Relaxed structures from a DFT study of PtCl2 adsorbed on Si-terminated PtSi(011) (axes b < a < c)

They can include metastable forms and reference structures, such as a clean host or a free molecule. Learned potentials proposed many of the starting structures, and made any amorphous part.

A slab (Cl2Pt49Si48), relaxed in rev-vdW-DF2 with the first 48 atoms held:
99
Lattice="13.2958 0 0 -5.9615 11.8844 0 0 0 25" pbc="T T F"
Si 6.135 1.099 6
Si 12.101 1.52 6
Si 1.321 4.07 6
Si 7.286 4.491 6
Si -3.494 7.041 6
Si 2.472 7.462 6
Si 4.988 10.012 6
Si -2.342 10.433 6
Pt 3.877 0.831 6.859
Pt 8.06 2.352 6.859
Pt -0.938 3.802 6.859
Pt 3.245 5.323 6.859
Pt 7.544 6.773 6.859
Pt -1.569 8.294 6.859
Pt 2.729 9.744 6.859
Pt 6.912 11.265 6.859
Pt 10.164 0.376 7.21
Pt 1.167 1.826 7.21
Pt 5.35 3.347 7.21
Pt 9.648 4.797 7.21
Pt 0.535 6.318 7.21
Pt 4.834 7.768 7.21
Pt -4.279 9.289 7.21
Pt 0.019 10.739 7.21
Si 7.906 0.108 8.069
Si 10.422 2.658 8.069
Si 3.091 3.079 8.069
Si 5.607 5.629 8.069
Si -1.723 6.051 8.069
Si 0.793 8.601 8.069
Si 6.758 9.022 8.069
Si -4.021 11.572 8.069
Si 4.608 0.151 9.099
Si 7.124 2.701 9.099
Si -0.206 3.122 9.099
Si 2.31 5.672 9.099
Si 8.275 6.093 9.099
Si -2.505 8.643 9.099
Si 3.461 9.065 9.099
Si 5.977 11.615 9.099
Pt 0.567 0.984 9.958
Pt 4.866 2.433 9.958
Pt 9.049 3.955 9.958
Pt 0.051 5.405 9.958
Pt 4.234 6.926 9.958
Pt 8.533 8.376 9.958
Pt -0.58 9.897 9.958
Pt 3.719 11.347 9.958
Pt 6.959 0.471 10.262
Pt 11.178 1.971 10.263
Pt 2.124 3.428 10.288
Pt 6.362 4.934 10.279
Pt -2.677 6.417 10.265
Pt 1.545 7.914 10.269
Pt 5.798 9.378 10.252
Pt -3.277 10.868 10.254
Si 2.869 1.287 11.078
Si 8.947 1.642 11.124
Si -1.976 4.275 11.125
Si 4.119 4.632 11.093
Si 6.514 7.245 11.121
Si -0.689 7.583 11.121
Si 1.696 10.213 11.127
Si 7.783 10.552 11.094
Si -0.44 1.252 12.299
Si 5.565 1.632 12.271
Si 8.061 4.201 12.289
Si 0.711 4.626 12.284
Si 3.24 7.2 12.277
Si 9.192 7.599 12.291
Si -1.58 10.148 12.277
Si 4.38 10.578 12.283
Pt 10.025 5.419 13.047
Pt 0.903 6.94 13.038
Pt 5.219 8.4 13.033
Pt 0.429 11.336 13.049
Pt 3.615 0.419 13.138
Pt 10.539 0.998 13.054
Pt 1.533 2.449 13.067
Pt 5.73 3.95 13.081
Pt -3.932 9.912 13.095
Pt 7.848 1.913 13.21
Pt -1.248 3.423 13.213
Pt 3.025 4.923 13.173
Pt 7.234 6.361 13.2
Pt -1.803 7.871 13.2
Pt 2.445 9.347 13.21
Pt 6.695 10.836 13.169
Si 3.856 2.794 14.026
Si 7.475 8.651 14.132
Si 1.32 0.167 14.179
Si 9.779 3.16 14.186
Si -0.998 5.716 14.165
Si 4.958 6.153 14.172
Si 0.151 9.098 14.157
Si 2.681 11.641 14.177
Pt 2.691 1.666 15.553
Cl 0.512 0.049 16.178
Cl 3.509 1.907 17.647

A slab (Cl2Pt49Si48), relaxed in rev-vdW-DF2 with the first 48 atoms held:
99
Lattice="13.2958 0 0 -5.9615 11.8844 0 0 0 25" pbc="T T F"
Si 6.135 1.099 6
Si 12.101 1.52 6
Si 1.321 4.07 6
Si 7.286 4.491 6
Si -3.494 7.041 6
Si 2.472 7.462 6
Si 4.988 10.012 6
Si -2.342 10.433 6
Pt 3.877 0.831 6.859
Pt 8.06 2.352 6.859
Pt -0.938 3.802 6.859
Pt 3.245 5.323 6.859
Pt 7.544 6.773 6.859
Pt -1.569 8.294 6.859
Pt 2.729 9.744 6.859
Pt 6.912 11.265 6.859
Pt 10.164 0.376 7.21
Pt 1.167 1.826 7.21
Pt 5.35 3.347 7.21
Pt 9.648 4.797 7.21
Pt 0.535 6.318 7.21
Pt 4.834 7.768 7.21
Pt -4.279 9.289 7.21
Pt 0.019 10.739 7.21
Si 7.906 0.108 8.069
Si 10.422 2.658 8.069
Si 3.091 3.079 8.069
Si 5.607 5.629 8.069
Si -1.723 6.051 8.069
Si 0.793 8.601 8.069
Si 6.758 9.022 8.069
Si -4.021 11.572 8.069
Si 4.608 0.151 9.099
Si 7.124 2.701 9.099
Si -0.206 3.122 9.099
Si 2.31 5.672 9.099
Si 8.275 6.093 9.099
Si -2.505 8.643 9.099
Si 3.461 9.065 9.099
Si 5.977 11.615 9.099
Pt 0.567 0.984 9.958
Pt 4.866 2.433 9.958
Pt 9.049 3.955 9.958
Pt 0.051 5.405 9.958
Pt 4.234 6.926 9.958
Pt 8.533 8.376 9.958
Pt -0.58 9.897 9.958
Pt 3.719 11.347 9.958
Pt 6.954 0.472 10.268
Pt 11.171 1.975 10.265
Pt 2.137 3.441 10.265
Pt 6.363 4.945 10.263
Pt -2.685 6.418 10.263
Pt 1.544 7.909 10.265
Pt 5.804 9.379 10.258
Pt -3.276 10.874 10.268
Si 2.856 1.299 11.107
Si 8.942 1.641 11.124
Si -1.977 4.279 11.126
Si 4.128 4.618 11.115
Si 6.534 7.24 11.107
Si -0.691 7.578 11.119
Si 1.698 10.212 11.115
Si 7.784 10.561 11.126
Si -0.463 1.212 12.301
Si 5.557 1.682 12.273
Si 8.064 4.204 12.283
Si 0.699 4.611 12.285
Si 3.199 7.148 12.28
Si -1.553 10.148 12.267
Si 4.377 10.574 12.274
Si 9.191 7.624 12.351
Pt 1.525 2.402 13.039
Pt 5.741 3.991 13.032
Pt 0.897 6.92 13.042
Pt 5.157 8.363 13.024
Pt -3.818 9.936 12.953
Pt 0.391 11.36 13.047
Pt 10.504 1.006 13.054
Pt 10.022 5.418 13.052
Pt 3.628 0.495 13.205
Pt 7.827 1.923 13.202
Pt -1.248 3.4 13.207
Pt 2.992 4.848 13.184
Pt 7.236 6.39 13.223
Pt -1.77 7.842 13.209
Pt 2.414 9.351 13.201
Pt 6.653 10.834 13.178
Si 1.366 0.187 14.125
Si 3.851 2.754 14.148
Si 9.77 3.159 14.184
Si -0.999 5.687 14.17
Si 4.915 6.083 14.171
Si 0.143 9.097 14.165
Si 2.663 11.641 14.159
Si 7.109 8.496 14.398
Pt -5.023 10.146 15.399
Cl 1.229 0.678 16.303
Cl 6.901 8.19 16.574

A slab (Cl2Pt49Si48), relaxed in rev-vdW-DF2 with the first 48 atoms held:
99
Lattice="13.2958 0 0 -5.9615 11.8844 0 0 0 25" pbc="T T F"
Si 6.135 1.099 6
Si 12.101 1.52 6
Si 1.321 4.07 6
Si 7.286 4.491 6
Si -3.494 7.041 6
Si 2.472 7.462 6
Si 4.988 10.012 6
Si -2.342 10.433 6
Pt 3.877 0.831 6.859
Pt 8.06 2.352 6.859
Pt -0.938 3.802 6.859
Pt 3.245 5.323 6.859
Pt 7.544 6.773 6.859
Pt -1.569 8.294 6.859
Pt 2.729 9.744 6.859
Pt 6.912 11.265 6.859
Pt 10.164 0.376 7.21
Pt 1.167 1.826 7.21
Pt 5.35 3.347 7.21
Pt 9.648 4.797 7.21
Pt 0.535 6.318 7.21
Pt 4.834 7.768 7.21
Pt -4.279 9.289 7.21
Pt 0.019 10.739 7.21
Si 7.906 0.108 8.069
Si 10.422 2.658 8.069
Si 3.091 3.079 8.069
Si 5.607 5.629 8.069
Si -1.723 6.051 8.069
Si 0.793 8.601 8.069
Si 6.758 9.022 8.069
Si -4.021 11.572 8.069
Si 4.608 0.151 9.099
Si 7.124 2.701 9.099
Si -0.206 3.122 9.099
Si 2.31 5.672 9.099
Si 8.275 6.093 9.099
Si -2.505 8.643 9.099
Si 3.461 9.065 9.099
Si 5.977 11.615 9.099
Pt 0.567 0.984 9.958
Pt 4.866 2.433 9.958
Pt 9.049 3.955 9.958
Pt 0.051 5.405 9.958
Pt 4.234 6.926 9.958
Pt 8.533 8.376 9.958
Pt -0.58 9.897 9.958
Pt 3.719 11.347 9.958
Pt 2.126 3.426 10.247
Pt 6.951 0.466 10.264
Pt 11.177 1.971 10.268
Pt 6.369 4.942 10.264
Pt -2.677 6.413 10.267
Pt 1.542 7.915 10.256
Pt 5.805 9.382 10.269
Pt -3.266 10.88 10.263
Si 2.845 1.287 11.119
Si 8.946 1.636 11.122
Si -1.973 4.271 11.128
Si 4.104 4.632 11.063
Si 6.524 7.245 11.128
Si -0.69 7.585 11.115
Si 1.7 10.211 11.129
Si 7.797 10.556 11.122
Si -0.432 1.216 12.293
Si 5.571 1.621 12.274
Si 8.054 4.207 12.274
Si 0.703 4.606 12.28
Si 3.23 7.195 12.276
Si 9.206 7.602 12.285
Si -1.568 10.147 12.293
Si 4.396 10.554 12.294
Pt 10.54 0.986 13.043
Pt 5.712 3.953 12.99
Pt 0.896 6.929 13.016
Pt -3.885 9.914 13.046
Pt 1.547 2.413 13.059
Pt 10.021 5.409 13.053
Pt 5.22 8.349 13.074
Pt 0.406 11.34 13.076
Pt 3.595 0.452 13.242
Pt 7.848 1.913 13.206
Pt -1.234 3.396 13.21
Pt 3.006 4.899 13.15
Pt 7.267 6.391 13.232
Pt -1.796 7.849 13.198
Pt 2.435 9.351 13.21
Pt 6.69 10.8 13.205
Si 3.826 2.768 14.016
Si 5.006 6.082 14.118
Si 1.29 0.162 14.17
Si 9.783 3.156 14.166
Si -0.996 5.692 14.156
Si 7.512 8.677 14.18
Si 0.149 9.068 14.175
Si 2.689 11.646 14.177
Pt 3.793 5.643 15.974
Cl 4.067 3.266 16.165
Cl 3.297 7.8 16.337
